Relaxed point defects in BaMgO2 (Pnma)

Each is one defect in a periodic cell, named by the atoms that it adds and removes. Nearby atoms may have rearranged, and its site needn't be the most stable one. Unless it was free, the lattice is the bulk crystal's, which may come from another functional.

O in place of one Ba atom (Ba23Mg24O49, charge -2), relaxed in r2SCAN:
96
Lattice="11.9218 0 0 5.9609 0 -10.9517 5.9609 10.9639 0" pbc="T T T"
O 15.92 4.61 -10.55
O 9.989 0.921 -10.488
O 16.836 1.416 -10.463
O 9.995 4.576 -10.509
O 15.927 8.204 -10.501
O 21.878 8.17 -10.537
O 15.536 0.662 -10.418
Mg 9.303 2.724 -9.826
Mg 9.389 6.372 -9.759
Mg 15.348 6.393 -9.775
Mg 15.264 10.071 -9.813
Mg 15.462 2.795 -9.746
Mg 21.328 9.832 -9.604
Ba 18.443 4.401 -9.458
Ba 12.574 0.892 -9.391
Ba 12.534 4.554 -9.414
Ba 18.455 8.166 -9.415
Ba 12.529 8.309 -9.442
O 11.085 2.729 -8.156
O 14.053 2.748 -8.24
O 8.093 2.825 -8.202
O 8.044 6.353 -8.229
O 11.038 6.408 -8.2
O 14.002 6.414 -8.241
O 16.995 6.359 -8.169
O 10.947 9.878 -8.156
O 14.038 9.958 -8.2
O 17.023 10.037 -8.176
O 19.949 9.961 -8.158
O 16.931 2.925 -8.044
Ba 9.466 0.906 -7.119
Ba 15.642 0.911 -7.086
Ba 9.577 4.551 -7.006
Ba 15.54 8.227 -7.006
Ba 15.496 4.6 -6.921
Ba 9.543 8.159 -6.894
Mg 12.446 10.085 -6.79
Mg 6.496 2.715 -6.737
Mg 12.398 6.426 -6.68
Mg 18.379 10.034 -6.651
Mg 12.409 2.717 -6.636
Mg 18.361 6.354 -6.646
O 7.015 0.909 -5.874
O 13.014 0.903 -5.896
O 12.915 4.578 -5.945
O 12.969 8.241 -5.904
O 18.903 8.198 -5.875
O 7.035 4.55 -5.849
O 16.886 10.055 -5.063
O 4.972 2.726 -4.965
O 10.954 2.726 -4.999
O 10.933 6.424 -5.048
O 16.916 6.392 -4.999
O 10.917 10.065 -5.014
Mg 5.561 0.906 -4.303
Mg 11.526 0.885 -4.341
Mg 5.56 4.555 -4.282
Mg 11.522 4.599 -4.349
Mg 11.528 8.247 -4.319
Mg 17.462 8.251 -4.267
Ba 14.356 6.439 -3.961
Ba 14.358 10.056 -3.966
Ba 8.383 2.738 -3.937
Ba 14.37 2.724 -3.916
Ba 8.35 6.391 -3.939
Ba 8.38 10.068 -3.907
O 12.824 0.897 -2.785
O 12.878 4.649 -2.836
O 12.851 8.24 -2.773
O 3.886 0.92 -2.66
O 6.877 0.894 -2.733
O 6.89 4.56 -2.732
O 9.856 4.601 -2.737
O 15.848 4.611 -2.719
O 6.878 8.237 -2.731
O 9.868 8.187 -2.717
O 15.832 8.269 -2.692
O 9.829 0.885 -2.638
Ba 11.424 2.78 -1.618
Ba 5.364 2.748 -1.501
Ba 5.399 6.437 -1.51
Ba 11.369 6.393 -1.534
Ba 11.293 10.032 -1.506
Ba 17.353 10.169 -1.341
Mg 8.388 0.876 -1.216
Mg 8.522 4.56 -1.169
Mg 14.522 4.622 -1.185
Mg 8.523 8.192 -1.185
Mg 14.468 8.24 -1.165
Mg 2.531 0.921 -1.084
O 2.087 2.81 -0.564
O 13.908 6.402 -0.452
O 8.044 10.009 -0.525
O 7.963 2.73 -0.448
O 7.931 6.389 -0.445
O 13.778 9.996 -0.39

O in place of one Ba atom (Ba23Mg24O49, charge -1, atomic moments summing to 0.9 μB), loosely relaxed in r2SCAN:
96
Lattice="11.9218 0 0 5.9609 0 -10.9517 5.9609 10.9639 0" pbc="T T T"
O 15.923 4.633 -10.553
O 21.896 8.162 -10.556
O 9.984 0.914 -10.495
O 9.969 4.567 -10.507
O 15.92 8.213 -10.503
O 15.676 0.714 -10.354
O 16.849 1.519 -10.16
Mg 9.276 2.709 -9.828
Mg 15.328 2.891 -9.787
Mg 9.388 6.378 -9.773
Mg 15.332 6.405 -9.785
Mg 15.239 10.074 -9.823
Mg 21.335 9.819 -9.619
Ba 18.475 4.461 -9.474
Ba 12.54 0.895 -9.379
Ba 12.482 4.582 -9.409
Ba 18.44 8.174 -9.409
Ba 12.522 8.306 -9.443
O 14.037 2.765 -8.252
O 8.064 2.824 -8.207
O 8.04 6.36 -8.247
O 11.033 6.406 -8.183
O 14.001 6.406 -8.236
O 16.993 6.352 -8.171
O 10.936 9.879 -8.161
O 14.028 9.959 -8.205
O 17.028 10.038 -8.164
O 19.951 9.969 -8.177
O 11.076 2.735 -8.148
O 16.938 2.868 -8.104
Ba 9.464 0.901 -7.12
Ba 15.6 0.887 -7.074
Ba 9.563 4.549 -7.008
Ba 15.477 4.589 -6.952
Ba 15.53 8.227 -7.008
Ba 9.541 8.152 -6.895
Mg 12.442 10.082 -6.788
Mg 6.523 2.69 -6.74
Mg 12.397 6.427 -6.66
Mg 12.399 2.727 -6.627
Mg 18.345 6.351 -6.642
Mg 18.372 10.03 -6.639
O 7.026 0.903 -5.869
O 13.019 0.905 -5.905
O 7.022 4.538 -5.872
O 12.947 4.582 -5.92
O 12.975 8.241 -5.889
O 18.898 8.188 -5.882
O 4.957 2.716 -5.037
O 10.965 2.729 -5.005
O 10.947 6.416 -5.027
O 16.899 6.376 -5.013
O 10.911 10.067 -5.028
O 16.9 10.057 -5.043
Mg 5.561 0.905 -4.315
Mg 11.543 0.895 -4.347
Mg 5.558 4.539 -4.304
Mg 11.521 4.587 -4.323
Mg 17.464 8.232 -4.286
Mg 11.533 8.255 -4.313
Ba 8.403 2.73 -3.954
Ba 14.361 10.063 -3.978
Ba 14.364 2.721 -3.925
Ba 8.36 6.388 -3.943
Ba 14.347 6.422 -3.944
Ba 8.389 10.064 -3.913
O 12.827 0.903 -2.779
O 12.862 4.607 -2.796
O 12.864 8.258 -2.753
O 3.902 0.919 -2.666
O 6.88 0.91 -2.731
O 6.9 4.537 -2.747
O 9.87 4.577 -2.732
O 15.85 4.582 -2.726
O 6.881 8.228 -2.746
O 9.876 8.199 -2.718
O 15.844 8.259 -2.706
O 9.844 0.901 -2.61
Ba 11.428 2.757 -1.553
Ba 5.36 2.746 -1.495
Ba 5.4 6.412 -1.53
Ba 11.365 6.391 -1.533
Ba 11.307 10.039 -1.503
Ba 17.369 10.108 -1.412
Mg 8.375 0.895 -1.253
Mg 8.52 4.571 -1.192
Mg 14.513 4.607 -1.192
Mg 8.525 8.191 -1.188
Mg 14.483 8.241 -1.173
Mg 2.527 0.916 -1.097
O 2.07 2.797 -0.554
O 7.927 6.388 -0.456
O 13.906 6.402 -0.461
O 8.028 10.006 -0.537
O 8.006 2.724 -0.437
O 13.899 10.056 -0.383
